Relaxed structures: monolayer PtTe2 on Ti(10-10)

The learned potential PET-MAD placed the sheet on the contact. DFT then relaxed the sheet and the contact's outer planes.

The sheet on a slab of the contact (Pt12Te24Ti96), relaxed in r2SCAN+rVV10:
132
Lattice="-5.9379 -10.2847 0 11.8758 -6.8565 0 0 0 27.5206" pbc="T T F"
Ti 5.443 -13.427 6.978
Ti 1.484 -11.142 6.978
Ti 6.927 -10.856 6.978
Ti -2.474 -8.856 6.978
Ti 2.969 -8.571 6.978
Ti 8.412 -8.285 6.978
Ti -0.99 -6.285 6.978
Ti 4.453 -5.999 6.978
Ti 9.897 -5.714 6.978
Ti 0.495 -3.714 6.978
Ti 5.938 -3.428 6.978
Ti 1.979 -1.143 6.978
Ti 2.721 -13.57 7.784
Ti -1.237 -11.285 7.784
Ti 4.206 -10.999 7.784
Ti -5.196 -8.999 7.784
Ti 0.247 -8.713 7.784
Ti 5.691 -8.428 7.784
Ti -3.711 -6.428 7.784
Ti 1.732 -6.142 7.784
Ti 7.175 -5.857 7.784
Ti -2.227 -3.857 7.784
Ti 3.216 -3.571 7.784
Ti -0.742 -1.286 7.784
Ti 4.701 -14.713 9.434
Ti 0.742 -12.427 9.434
Ti 6.185 -12.142 9.434
Ti -3.216 -10.142 9.434
Ti 2.227 -9.856 9.434
Ti 7.67 -9.57 9.434
Ti -1.732 -7.571 9.434
Ti 3.711 -7.285 9.434
Ti 9.154 -6.999 9.434
Ti -0.247 -4.999 9.434
Ti 5.196 -4.714 9.434
Ti 1.237 -2.428 9.434
Ti 3.464 -12.284 10.253
Ti -0.495 -9.999 10.253
Ti 4.948 -9.713 10.253
Ti -4.453 -7.713 10.253
Ti 0.99 -7.428 10.253
Ti 6.433 -7.142 10.253
Ti -2.969 -5.142 10.253
Ti 2.474 -4.857 10.253
Ti 7.917 -4.571 10.253
Ti -1.485 -2.571 10.253
Ti 3.959 -2.285 10.253
Ti 0 0 10.253
Ti 5.443 -13.427 11.959
Ti 1.484 -11.142 11.959
Ti 6.927 -10.856 11.959
Ti -2.474 -8.856 11.959
Ti 2.969 -8.571 11.959
Ti 8.412 -8.285 11.959
Ti -0.99 -6.285 11.959
Ti 4.453 -5.999 11.959
Ti 9.897 -5.714 11.959
Ti 0.495 -3.714 11.959
Ti 5.938 -3.428 11.959
Ti 1.979 -1.143 11.959
Ti 2.721 -13.57 12.77
Ti -1.237 -11.285 12.77
Ti 4.206 -10.999 12.77
Ti -5.196 -8.999 12.77
Ti 0.247 -8.713 12.77
Ti 5.691 -8.428 12.77
Ti -3.711 -6.428 12.77
Ti 1.732 -6.142 12.77
Ti 7.175 -5.857 12.77
Ti -2.227 -3.857 12.77
Ti 3.216 -3.571 12.77
Ti -0.742 -1.286 12.77
Ti 2.089 -9.787 14.314
Ti -1.559 -7.473 14.255
Ti 5.069 -4.627 14.314
Ti 1.237 -2.622 14.253
Ti -3.004 -10.262 14.352
Ti 3.439 -7.126 14.366
Ti 0.593 -12.339 14.51
Ti 4.76 -14.744 14.585
Ti 6.217 -12.099 14.592
Ti 9.134 -7.044 14.589
Ti 7.661 -9.565 14.745
Ti 0.174 -5.24 14.89
Ti -5.597 -10.413 15.035
Ti -4.167 -7.942 15.039
Ti 1.984 -14.834 15.108
Ti 3.447 -12.299 15.107
Ti 4.625 -9.487 15.102
Ti 6.077 -6.976 15.101
Ti -2.784 -5.287 15.229
Ti -1.269 -2.651 15.233
Ti -0.63 -9.676 15.718
Ti 3.611 -2.326 15.717
Ti 1.527 -8.102 16.689
Ti 3.331 -4.98 16.691
Te 1.698 -10.878 16.818
Te 5.818 -3.737 16.817
Te -1.067 -6.947 16.884
Te 1.034 -3.31 16.881
Te 4.146 -7.531 17.041
Te 5.733 -10.815 17.101
Te -3.013 -10.255 17.091
Te 7.784 -7.268 17.097
Te 3.438 -13.98 17.412
Te 9.227 -10.471 17.434
Te 7.16 -13.902 17.502
Te 11.169 -6.956 17.499
Pt 1.087 -5.764 18.113
Pt -0.812 -9.202 18.349
Pt 3.112 -2.401 18.35
Pt 1.394 -12.801 18.83
Pt 3.36 -9.325 18.789
Pt 5.301 -5.958 18.796
Pt -2.709 -5.887 18.846
Pt -0.709 -2.421 18.838
Pt 7.365 -9.393 18.898
Pt 5.267 -12.771 18.996
Pt -4.65 -9.312 19.015
Pt 9.243 -5.885 18.993
Te 1.217 -8.032 19.549
Te 3.114 -4.742 19.551
Te -0.795 -11.536 19.698
Te -0.615 -4.783 20.108
Te 3.272 -11.501 20.234
Te 5.41 -8.265 20.21
Te 7.145 -4.793 20.234
Te -2.584 -8.129 20.255
Te 1.293 -1.408 20.253
Te 7.219 -11.613 20.402
Te 9.216 -8.154 20.398
Te 5.301 -15.057 20.472

The sheet on a slab of the contact (Pt12Te24Ti120), relaxed in r2SCAN+rVV10:
156
Lattice="-5.9379 -10.2847 0 11.8758 -6.8565 0 0 0 30.051" pbc="T T F"
Ti 4.701 -14.713 6.97
Ti 0.742 -12.427 6.97
Ti 6.185 -12.142 6.97
Ti -3.216 -10.142 6.97
Ti 2.227 -9.856 6.97
Ti 7.67 -9.57 6.97
Ti -1.732 -7.571 6.97
Ti 3.711 -7.285 6.97
Ti 9.154 -6.999 6.97
Ti -0.247 -4.999 6.97
Ti 5.196 -4.714 6.97
Ti 1.237 -2.428 6.97
Ti 3.464 -12.284 7.779
Ti -0.495 -9.999 7.779
Ti 4.948 -9.713 7.779
Ti -4.453 -7.713 7.779
Ti 0.99 -7.428 7.779
Ti 6.433 -7.142 7.779
Ti -2.969 -5.142 7.779
Ti 2.474 -4.857 7.779
Ti 7.917 -4.571 7.779
Ti -1.485 -2.571 7.779
Ti 3.959 -2.285 7.779
Ti 0 0 7.779
Ti 5.443 -13.427 9.43
Ti 1.484 -11.142 9.43
Ti 6.927 -10.856 9.43
Ti -2.474 -8.856 9.43
Ti 2.969 -8.571 9.43
Ti 8.412 -8.285 9.43
Ti -0.99 -6.285 9.43
Ti 4.453 -5.999 9.43
Ti 9.897 -5.714 9.43
Ti 0.495 -3.714 9.43
Ti 5.938 -3.428 9.43
Ti 1.979 -1.143 9.43
Ti 2.721 -13.57 10.25
Ti -1.237 -11.285 10.25
Ti 4.206 -10.999 10.25
Ti -5.196 -8.999 10.25
Ti 0.247 -8.713 10.25
Ti 5.691 -8.428 10.25
Ti -3.711 -6.428 10.25
Ti 1.732 -6.142 10.25
Ti 7.175 -5.857 10.25
Ti -2.227 -3.857 10.25
Ti 3.216 -3.571 10.25
Ti -0.742 -1.286 10.25
Ti 4.701 -14.713 11.953
Ti 0.742 -12.427 11.953
Ti 6.185 -12.142 11.953
Ti -3.216 -10.142 11.953
Ti 2.227 -9.856 11.953
Ti 7.67 -9.57 11.953
Ti -1.732 -7.571 11.953
Ti 3.711 -7.285 11.953
Ti 9.154 -6.999 11.953
Ti -0.247 -4.999 11.953
Ti 5.196 -4.714 11.953
Ti 1.237 -2.428 11.953
Ti 3.464 -12.284 12.775
Ti -0.495 -9.999 12.775
Ti 4.948 -9.713 12.775
Ti -4.453 -7.713 12.775
Ti 0.99 -7.428 12.775
Ti 6.433 -7.142 12.775
Ti -2.969 -5.142 12.775
Ti 2.474 -4.857 12.775
Ti 7.917 -4.571 12.775
Ti -1.485 -2.571 12.775
Ti 3.959 -2.285 12.775
Ti 0 0 12.775
Ti 5.443 -13.427 14.491
Ti 1.484 -11.142 14.491
Ti 6.927 -10.856 14.491
Ti -2.474 -8.856 14.491
Ti 2.969 -8.571 14.491
Ti 8.412 -8.285 14.491
Ti -0.99 -6.285 14.491
Ti 4.453 -5.999 14.491
Ti 9.897 -5.714 14.491
Ti 0.495 -3.714 14.491
Ti 5.938 -3.428 14.491
Ti 1.979 -1.143 14.491
Ti 2.721 -13.57 15.308
Ti -1.237 -11.285 15.308
Ti 4.206 -10.999 15.308
Ti -5.196 -8.999 15.308
Ti 0.247 -8.713 15.308
Ti 5.691 -8.428 15.308
Ti -3.711 -6.428 15.308
Ti 1.732 -6.142 15.308
Ti 7.175 -5.857 15.308
Ti -2.227 -3.857 15.308
Ti 3.216 -3.571 15.308
Ti -0.742 -1.286 15.308
Ti 2.093 -9.785 16.837
Ti -1.546 -7.44 16.786
Ti 5.071 -4.631 16.838
Ti 1.218 -2.651 16.785
Ti -3.02 -10.253 16.873
Ti 3.422 -7.117 16.904
Ti 0.595 -12.34 17.04
Ti 4.748 -14.737 17.077
Ti 6.221 -12.088 17.124
Ti 9.128 -7.054 17.121
Ti 7.663 -9.565 17.294
Ti 0.239 -5.277 17.493
Ti 1.989 -14.833 17.65
Ti 3.448 -12.303 17.65
Ti -5.611 -10.424 17.575
Ti 4.622 -9.478 17.636
Ti -4.166 -7.925 17.577
Ti 6.068 -6.978 17.634
Ti -2.809 -5.285 17.755
Ti -1.28 -2.634 17.759
Ti -0.645 -9.67 18.223
Ti 3.601 -2.315 18.223
Ti 1.516 -8.085 19.198
Ti 3.311 -4.977 19.2
Te 1.681 -10.869 19.34
Te 5.803 -3.728 19.34
Te -1.093 -6.939 19.423
Te 1.014 -3.292 19.422
Te 5.726 -10.815 19.63
Te -3.022 -10.25 19.612
Te 4.138 -7.526 19.573
Te 7.782 -7.26 19.625
Te 3.409 -13.963 19.971
Te 7.149 -13.902 20.049
Te 9.22 -10.466 19.963
Te 11.164 -6.948 20.047
Pt 1.067 -5.754 20.637
Pt -0.825 -9.194 20.866
Pt 3.1 -2.394 20.866
Pt 3.348 -9.313 21.322
Pt 5.287 -5.95 21.327
Pt 1.377 -12.789 21.37
Pt 7.354 -9.385 21.426
Pt -2.726 -5.879 21.39
Pt -0.724 -2.41 21.385
Pt 5.252 -12.762 21.535
Pt 9.228 -5.876 21.533
Pt -4.656 -9.308 21.559
Te 1.202 -8.026 22.068
Te 3.101 -4.733 22.07
Te -0.813 -11.525 22.227
Te -0.621 -4.78 22.639
Te 5.402 -8.257 22.74
Te 3.256 -11.487 22.768
Te -2.587 -8.126 22.79
Te 7.126 -4.784 22.768
Te 1.29 -1.406 22.789
Te 7.197 -11.599 22.94
Te 9.194 -8.141 22.937
Te 5.293 -15.05 23.014
